Relaxed structures from a DFT study of an adlayer of EtCp on Co/Si-terminated CoSi2(110)

They can include metastable forms and reference structures, such as a clean host or a free molecule. Learned potentials proposed many of the starting structures, and made any amorphous part.

A slab (56 C, 40 Co, 72 H and 80 Si atoms), relaxed in rev-vdW-DF2 with the first 72 atoms held:
248
Lattice="13.1029 0 0 -4.3676 12.3535 0 0 0 27.5" pbc="T T F"
Co 0 0 6
Co 6.551 0 6
Si 2.184 0.772 6
Si 8.735 0.772 6
Si 0 2.316 6
Si 6.551 2.316 6
Co 2.184 3.088 6
Co 8.735 3.088 6
Si 4.368 3.861 6
Si 10.919 3.861 6
Si 2.184 5.405 6
Si 8.735 5.405 6
Co -2.184 6.177 6
Co 4.368 6.177 6
Si 0 6.949 6
Si 6.551 6.949 6
Si -2.184 8.493 6
Si 4.368 8.493 6
Co 0 9.265 6
Co 6.552 9.265 6
Si 2.184 10.037 6
Si 8.735 10.037 6
Si 0 11.581 6
Si 6.551 11.581 6
Co 3.276 0 7.891
Co 9.827 0 7.891
Si 5.46 0.772 7.891
Si 12.011 0.772 7.891
Si 3.276 2.316 7.891
Si 9.827 2.316 7.891
Co -1.092 3.088 7.891
Co 5.459 3.088 7.891
Si 1.092 3.861 7.891
Si 7.643 3.861 7.891
Si -1.092 5.405 7.891
Si 5.46 5.405 7.891
Co 1.092 6.177 7.891
Co 7.643 6.177 7.891
Si 3.276 6.949 7.891
Si 9.827 6.949 7.891
Si 1.092 8.493 7.891
Si 7.643 8.493 7.891
Co -3.276 9.265 7.891
Co 3.276 9.265 7.891
Si -1.092 10.037 7.891
Si 5.46 10.037 7.891
Si -3.276 11.581 7.891
Si 3.276 11.581 7.891
Co 0 0 9.783
Co 6.551 0 9.783
Si 2.184 0.772 9.783
Si 8.735 0.772 9.783
Si 0 2.316 9.783
Si 6.551 2.316 9.783
Co 2.184 3.088 9.783
Co 8.735 3.088 9.783
Si 4.368 3.861 9.783
Si 10.919 3.861 9.783
Si 2.184 5.405 9.783
Si 8.735 5.405 9.783
Co -2.184 6.177 9.783
Co 4.368 6.177 9.783
Si 0 6.949 9.783
Si 6.551 6.949 9.783
Si -2.184 8.493 9.783
Si 4.368 8.493 9.783
Co 0 9.265 9.783
Co 6.552 9.265 9.783
Si 2.184 10.037 9.783
Si 8.735 10.037 9.783
Si 0 11.581 9.783
Si 6.551 11.581 9.783
Si 5.488 0.745 11.683
Si 12.04 0.745 11.683
Si 3.288 2.33 11.654
Si 9.84 2.33 11.654
Co -1.092 3.087 11.701
Co 5.459 3.087 11.701
Si 1.12 3.834 11.683
Si 7.672 3.834 11.683
Si -1.079 5.418 11.654
Si 5.472 5.418 11.654
Co 1.091 6.175 11.701
Co 7.643 6.175 11.701
Si 3.304 6.922 11.683
Si 9.856 6.922 11.683
Si 1.105 8.507 11.654
Si 7.656 8.506 11.654
Co -3.276 9.264 11.701
Co 3.275 9.264 11.701
Si -1.063 10.011 11.683
Si 5.488 10.011 11.683
Si -3.263 11.595 11.654
Si 3.288 11.595 11.654
Co -1.092 12.352 11.701
Co 5.459 12.352 11.701
Si 0.079 2.281 13.44
Si 6.63 2.281 13.44
Si 2.263 5.369 13.44
Si 8.814 5.369 13.44
Si -2.105 8.458 13.44
Si 4.447 8.458 13.44
Si 0.079 11.546 13.44
Si 6.631 11.546 13.44
Si 2.154 0.752 13.565
Si 8.705 0.752 13.564
Co 2.216 3.034 13.556
Co 8.768 3.034 13.556
Si 4.338 3.84 13.565
Si 10.889 3.84 13.565
Co -2.151 6.122 13.556
Co 4.4 6.122 13.556
Si -0.03 6.929 13.564
Si 6.521 6.929 13.565
Co 0.032 9.21 13.556
Co 6.584 9.21 13.556
Si 2.154 10.017 13.565
Si 8.705 10.017 13.564
Co -4.335 12.299 13.556
Co 2.216 12.299 13.556
H 2.584 2.674 15.2
H 9.135 2.675 15.2
H -1.784 5.763 15.2
H 4.767 5.763 15.2
H 0.399 8.851 15.2
H 6.951 8.851 15.2
H -3.968 11.94 15.2
H 2.583 11.94 15.2
C 1.472 0.084 15.321
C 8.024 0.083 15.321
C 3.656 3.172 15.321
C 10.207 3.172 15.321
C -0.712 6.26 15.321
C 5.839 6.261 15.321
C 1.472 9.348 15.321
C 8.023 9.349 15.321
H 4.737 1.184 15.618
H 11.287 1.183 15.617
H 0.368 4.271 15.617
H 6.921 4.273 15.619
H 2.552 7.36 15.617
H 9.105 7.361 15.618
H -1.814 10.45 15.619
H 4.736 10.448 15.617
C 11.02 2.149 16.043
C 4.47 2.151 16.043
C 0.101 5.237 16.042
C 6.653 5.239 16.044
C 2.285 8.326 16.043
C 8.837 8.327 16.043
C -2.082 11.416 16.044
C 4.469 11.414 16.042
H 0.663 2.038 16.174
H 7.216 2.037 16.175
H 2.848 5.126 16.174
H 9.4 5.125 16.174
H -1.519 8.213 16.175
H 5.031 8.214 16.173
H 0.664 11.302 16.174
H 7.215 11.302 16.174
C 1.279 1.156 16.332
C 7.832 1.154 16.333
C 3.464 4.244 16.332
C 10.015 4.243 16.333
C -0.904 7.331 16.333
C 5.647 7.332 16.332
C 1.28 10.419 16.333
C 7.831 10.42 16.332
C 4.72 2.587 17.318
C 11.269 2.584 17.318
C 0.35 5.672 17.318
C 6.903 5.676 17.318
C 2.534 8.761 17.318
C 9.088 8.764 17.318
C 4.718 11.849 17.318
C -1.832 11.853 17.318
C 1.92 0.802 17.477
C 8.471 0.799 17.478
C 4.104 3.89 17.477
C 10.654 3.887 17.478
C -0.264 6.975 17.478
C 6.288 6.979 17.477
C 1.919 10.064 17.478
C 8.472 10.067 17.477
H 5.677 0.846 18.092
H 12.224 0.842 18.092
H 1.306 3.929 18.091
H 7.861 3.935 18.093
H 3.489 7.018 18.092
H 10.045 7.022 18.092
H -0.874 10.112 18.093
H 5.673 10.106 18.091
H 1.947 1.398 18.389
H 8.497 1.393 18.391
C 5.447 1.872 18.416
C 11.995 1.867 18.416
H 4.132 4.485 18.389
H 10.68 4.482 18.391
C 1.076 4.955 18.416
C 7.631 4.961 18.416
H -0.238 7.569 18.391
H 6.315 7.575 18.389
C 3.26 8.044 18.416
C 9.815 8.049 18.416
H 1.945 10.659 18.391
H 8.499 10.662 18.389
C -1.104 11.138 18.416
C 5.444 11.132 18.416
H -0.128 2.348 18.581
H 6.427 2.354 18.579
H 2.056 5.436 18.581
H 8.61 5.443 18.58
H -2.308 8.53 18.579
H 4.239 8.525 18.581
H -0.125 11.62 18.58
H 6.424 11.613 18.581
H 10.272 1.349 19.66
H 3.726 1.354 19.661
H -0.647 4.438 19.659
H 5.91 4.442 19.662
H 1.537 7.526 19.66
H 8.094 7.53 19.661
H -2.825 10.619 19.662
H 3.721 10.615 19.659
C 11.244 1.848 19.753
C 4.698 1.853 19.753
C 0.326 4.936 19.753
C 6.881 4.942 19.754
C 2.509 8.025 19.753
C 9.066 8.03 19.753
C -1.854 11.119 19.754
C 4.693 11.112 19.753
H 4.511 2.868 20.133
H 11.058 2.863 20.133
H 0.14 5.95 20.133
H 6.693 5.958 20.133
H 2.323 9.04 20.134
H 8.879 9.045 20.132
H -2.042 12.134 20.133
H 4.508 12.127 20.133
H 5.283 1.317 20.517
H 11.829 1.311 20.516
H 0.91 4.398 20.516
H 7.467 4.407 20.517
H 3.094 7.488 20.516
H 9.651 7.494 20.516
H -1.268 10.584 20.517
H 5.278 10.575 20.516

A slab (40 Co and 80 Si atoms), relaxed in rev-vdW-DF2 with the first 72 atoms held:
120
Lattice="13.1029 0 0 -4.3676 12.3535 0 0 0 27.5" pbc="T T F"
Co 0 0 6
Co 6.551 0 6
Si 2.184 0.772 6
Si 8.735 0.772 6
Si 0 2.316 6
Si 6.551 2.316 6
Co 2.184 3.088 6
Co 8.735 3.088 6
Si 4.368 3.861 6
Si 10.919 3.861 6
Si 2.184 5.405 6
Si 8.735 5.405 6
Co -2.184 6.177 6
Co 4.368 6.177 6
Si 0 6.949 6
Si 6.551 6.949 6
Si -2.184 8.493 6
Si 4.368 8.493 6
Co 0 9.265 6
Co 6.552 9.265 6
Si 2.184 10.037 6
Si 8.735 10.037 6
Si 0 11.581 6
Si 6.551 11.581 6
Co 3.276 0 7.891
Co 9.827 0 7.891
Si 5.46 0.772 7.891
Si 12.011 0.772 7.891
Si 3.276 2.316 7.891
Si 9.827 2.316 7.891
Co -1.092 3.088 7.891
Co 5.459 3.088 7.891
Si 1.092 3.861 7.891
Si 7.643 3.861 7.891
Si -1.092 5.405 7.891
Si 5.46 5.405 7.891
Co 1.092 6.177 7.891
Co 7.643 6.177 7.891
Si 3.276 6.949 7.891
Si 9.827 6.949 7.891
Si 1.092 8.493 7.891
Si 7.643 8.493 7.891
Co -3.276 9.265 7.891
Co 3.276 9.265 7.891
Si -1.092 10.037 7.891
Si 5.46 10.037 7.891
Si -3.276 11.581 7.891
Si 3.276 11.581 7.891
Co 0 0 9.783
Co 6.551 0 9.783
Si 2.184 0.772 9.783
Si 8.735 0.772 9.783
Si 0 2.316 9.783
Si 6.551 2.316 9.783
Co 2.184 3.088 9.783
Co 8.735 3.088 9.783
Si 4.368 3.861 9.783
Si 10.919 3.861 9.783
Si 2.184 5.405 9.783
Si 8.735 5.405 9.783
Co -2.184 6.177 9.783
Co 4.368 6.177 9.783
Si 0 6.949 9.783
Si 6.551 6.949 9.783
Si -2.184 8.493 9.783
Si 4.368 8.493 9.783
Co 0 9.265 9.783
Co 6.552 9.265 9.783
Si 2.184 10.037 9.783
Si 8.735 10.037 9.783
Si 0 11.581 9.783
Si 6.551 11.581 9.783
Co 9.827 0 11.633
Co -1.092 3.088 11.633
Co 1.092 6.177 11.633
Co 3.276 9.265 11.633
Co 3.276 0 11.661
Si 5.474 0.762 11.698
Si 12.021 0.765 11.7
Si 3.262 2.326 11.698
Si 9.817 2.324 11.7
Co 5.46 3.088 11.661
Si 1.102 3.853 11.7
Si 7.658 3.85 11.698
Si -1.102 5.412 11.7
Si 5.446 5.414 11.698
Co 7.644 6.177 11.661
Si 3.286 6.942 11.7
Si 9.842 6.939 11.698
Si 1.082 8.5 11.7
Si 7.629 8.504 11.698
Co -3.276 9.265 11.66
Si -1.077 10.027 11.699
Si 5.47 10.03 11.7
Si -3.29 11.591 11.698
Si 3.266 11.588 11.7
Si 2.173 0.78 13.529
Si 8.765 0.751 13.55
Si 6.562 2.308 13.529
Si 10.95 3.839 13.55
Si 4.357 3.867 13.53
Si 2.153 5.426 13.55
Si 8.747 5.397 13.529
Si 6.54 6.957 13.528
Si -2.174 8.486 13.529
Si 2.214 10.015 13.55
Si 8.725 10.045 13.529
Si 0.01 11.573 13.529
Co 13.097 0.005 13.579
Si -0.031 2.338 13.55
Co 2.178 3.092 13.579
Co 8.742 3.085 13.579
Co -2.177 6.173 13.579
Co 4.362 6.181 13.579
Si 0.032 6.927 13.55
Si 4.337 8.515 13.55
Co 0.006 9.26 13.579
Co 6.545 9.27 13.579
Si 6.521 11.603 13.55
Co 2.189 12.349 13.579
